Relaxed surfaces of MnH3AsO5 (P21)

Miller indices refer to the conventional cell with roughly a = 6.9 Å, b = 16.2 Å, c = 8.1 Å, beta = 95.9°. A slab's termination, or an adsorbate's site, needn't be the most stable one. Unless it was free, the lattice is the bulk crystal's, which may come from another functional.

A (001) slab (8 As, 24 H, 8 Mn and 40 O atoms, net moment 0.2 μB), relaxed in RPBE with the first 36 atoms held:
80
Lattice="6.8053 0 0 0 15.7113 0 0 0 21.3581" pbc="T T F"
O 4.821 5.789 8.927
O 2.964 7.933 9.139
O 4.005 1.479 9.293
As 5.464 2.362 9.299
H 2.939 11.371 9.453
Mn 1.963 1.773 9.61
H 1.482 4.502 9.78
H 4.977 4.569 9.813
As 4.308 7.143 9.814
Mn 0.928 7.788 9.767
O 6.516 14.288 9.895
H 4.922 14.205 9.991
O 3.905 14.312 9.975
O 6.705 1.495 10.087
O 5.618 8.192 10.108
H 6.017 11.715 10.136
O 1.967 3.807 10.282
O 5.285 3.755 10.355
O 2.405 11.61 11.004
O 5.723 11.663 11.076
O 2.072 0.336 11.25
H 1.674 3.859 11.222
O 0.986 9.35 11.271
H 2.769 6.349 11.368
O 3.785 6.457 11.383
O 1.174 6.432 11.463
H 2.713 12.425 11.545
As 3.383 14.999 11.544
H 6.209 12.357 11.578
Mn 6.762 15.643 11.592
Mn 5.727 9.629 11.748
H 4.752 3.515 11.905
O 3.685 9.335 12.065
As 2.226 10.218 12.059
O 4.726 0.078 12.219
O 2.869 13.645 12.431
O 3.937 4.185 6.77
O 3.461 14.136 6.839
H 2.54 13.779 6.911
As 6.35 9.856 6.955
H 3.133 3.711 7.121
O 4.792 9.036 7.147
H 5.062 3.426 7.272
H 4.036 4.985 7.335
O 0.655 13.377 7.359
H 1.106 2.564 7.466
Mn 2.906 9.302 7.601
O 5.895 2.922 7.729
O 5.673 15.629 7.675
O 0.868 8.902 7.888
H 6.544 12.015 7.878
O 1.935 2.711 7.958
Mn 3.725 15.462 7.999
O 6.031 11.219 8.217
As 0.228 14.702 8.276
O 1.73 0.004 8.397
H 4.187 11.387 8.429
O 3.223 11.175 8.513
O 4.467 3.319 12.845
H 3.503 3.531 12.929
O 5.961 7.86 12.961
O 1.66 3.363 13.141
As 0.657 6.847 13.082
Mn 3.966 7.606 13.359
O 5.756 10.567 13.4
O 0.017 1.046 13.47
H 1.146 4.159 13.48
O 1.796 10.777 13.63
O 2.017 7.773 13.683
Mn 4.784 1.446 13.757
H 6.584 10.42 13.892
O 0.23 5.522 13.999
H 3.655 12.84 14.023
H 2.629 11.282 14.087
O 2.898 1.18 14.211
H 4.557 11.566 14.237
As 1.341 2 14.403
H 5.151 5.923 14.447
O 4.229 6.281 14.519
O 3.754 12.041 14.588

A (001) slab with H added as an adsorbate (8 As, 25 H, 8 Mn and 40 O atoms, net moment 0.2 μB), relaxed in RPBE with the first 40 atoms held:
81
Lattice="6.8053 0 0 0 15.7113 0 0 0 21.3581" pbc="T T F"
O 3.937 4.185 5.52
O 3.461 14.136 5.589
As 6.35 9.856 5.705
H 2.54 13.779 5.661
H 3.133 3.711 5.871
O 4.792 9.036 5.897
H 5.062 3.426 6.022
H 4.036 4.985 6.085
O 0.655 13.377 6.109
H 1.106 2.564 6.216
Mn 2.906 9.302 6.351
O 5.673 15.629 6.425
O 5.895 2.922 6.479
O 0.868 8.902 6.638
H 6.544 12.015 6.628
O 1.935 2.711 6.708
Mn 3.725 15.462 6.749
O 6.031 11.219 6.967
As 0.228 14.702 7.026
O 1.73 0.004 7.147
H 4.187 11.387 7.179
O 3.223 11.175 7.263
O 4.821 5.789 7.677
O 2.964 7.933 7.889
O 4.005 1.479 8.043
As 5.464 2.362 8.049
H 2.939 11.371 8.203
Mn 1.963 1.773 8.36
H 1.482 4.502 8.53
Mn 0.928 7.788 8.517
H 4.977 4.569 8.563
As 4.308 7.143 8.564
O 6.516 14.288 8.645
H 4.922 14.205 8.741
O 3.905 14.312 8.725
O 6.705 1.495 8.837
O 5.618 8.192 8.858
H 6.017 11.715 8.886
O 1.967 3.807 9.032
O 5.285 3.755 9.105
O 5.763 11.6 9.825
O 2.189 0.588 9.945
H 1.689 3.921 9.962
O 2.673 11.521 10.001
H 2.731 6.338 10.112
O 1.051 6.364 10.109
O 3.726 6.479 10.171
O 1.044 9.309 10.302
H 6.239 12.286 10.318
As 3.273 14.962 10.261
H 2.513 12.47 10.448
Mn 0.095 15.598 10.361
Mn 5.801 9.669 10.83
As 2.311 10.175 11.034
O 2.276 13.809 10.975
O 4.754 15.39 11.02
H 4.812 3.407 11.121
O 3.719 9.182 11.134
As 0.424 6.506 11.71
O 5.957 7.678 11.825
O 4.467 3.043 11.959
H 3.476 3.178 11.966
O 1.769 2.999 12.107
Mn 4.001 7.429 12.19
O 0.063 0.737 12.3
H 1.174 3.761 12.344
O 0.085 5.108 12.534
O 5.787 10.708 12.499
Mn 4.825 1.022 12.613
O 1.861 7.282 12.627
O 1.875 10.717 12.614
H 6.653 10.755 12.938
O 2.91 0.732 13.06
H 2.706 11.204 13.1
As 1.394 1.59 13.305
H 4.661 11.426 13.297
H 1.952 6.731 13.436
H 4.898 5.639 13.548
O 4.099 6.199 13.556
H 3.815 12.768 13.552
O 3.823 11.818 13.755

A (001) slab (8 As, 24 H, 8 Mn and 40 O atoms, net moment 0.2 μB), relaxed in RPBE with the first 40 atoms held:
80
Lattice="6.8053 0 0 0 15.7113 0 0 0 21.3581" pbc="T T F"
O 3.937 4.185 5.52
O 3.461 14.136 5.589
As 6.35 9.856 5.705
H 2.54 13.779 5.661
H 3.133 3.711 5.871
O 4.792 9.036 5.897
H 5.062 3.426 6.022
H 4.036 4.985 6.085
O 0.655 13.377 6.109
H 1.106 2.564 6.216
Mn 2.906 9.302 6.351
O 5.673 15.629 6.425
O 5.895 2.922 6.479
O 0.868 8.902 6.638
H 6.544 12.015 6.628
O 1.935 2.711 6.708
Mn 3.725 15.462 6.749
O 6.031 11.219 6.967
As 0.228 14.702 7.026
O 1.73 0.004 7.147
H 4.187 11.387 7.179
O 3.223 11.175 7.263
O 4.821 5.789 7.677
O 2.964 7.933 7.889
O 4.005 1.479 8.043
As 5.464 2.362 8.049
H 2.939 11.371 8.203
Mn 1.963 1.773 8.36
H 1.482 4.502 8.53
Mn 0.928 7.788 8.517
H 4.977 4.569 8.563
As 4.308 7.143 8.564
O 6.516 14.288 8.645
H 4.922 14.205 8.741
O 3.905 14.312 8.725
O 6.705 1.495 8.837
O 5.618 8.192 8.858
H 6.017 11.715 8.886
O 1.967 3.807 9.032
O 5.285 3.755 9.105
O 5.686 11.494 9.781
O 2.189 0.596 9.94
H 1.691 3.919 9.965
O 1.049 6.412 10.05
O 2.684 11.514 10.006
H 2.679 6.382 10.062
O 3.696 6.465 10.125
O 1.034 9.35 10.195
As 3.262 14.959 10.26
H 6.11 12.102 10.406
Mn 0.093 15.597 10.359
H 2.5 12.443 10.458
Mn 5.796 9.523 10.719
H 4.827 3.45 11.047
As 2.314 10.134 10.996
O 2.252 13.821 10.974
O 4.741 15.379 11.034
O 3.732 9.159 11.068
As 0.592 6.654 11.743
O 5.933 7.705 11.79
O 4.476 3.075 11.881
H 3.498 3.268 11.918
O 1.749 3.102 12.052
Mn 3.915 7.386 12.149
O 0.039 0.819 12.255
H 1.186 3.893 12.313
O 5.862 10.618 12.29
O 1.959 7.485 12.437
Mn 4.804 1.092 12.539
O 0.154 5.235 12.499
O 1.867 10.677 12.58
H 6.709 10.542 12.767
O 2.905 0.84 13.003
H 5.093 5.619 13.113
H 2.694 11.101 13.069
As 1.381 1.706 13.245
O 4.181 5.985 13.223
H 4.701 11.319 13.246
H 3.924 12.646 13.62
O 3.905 11.684 13.749
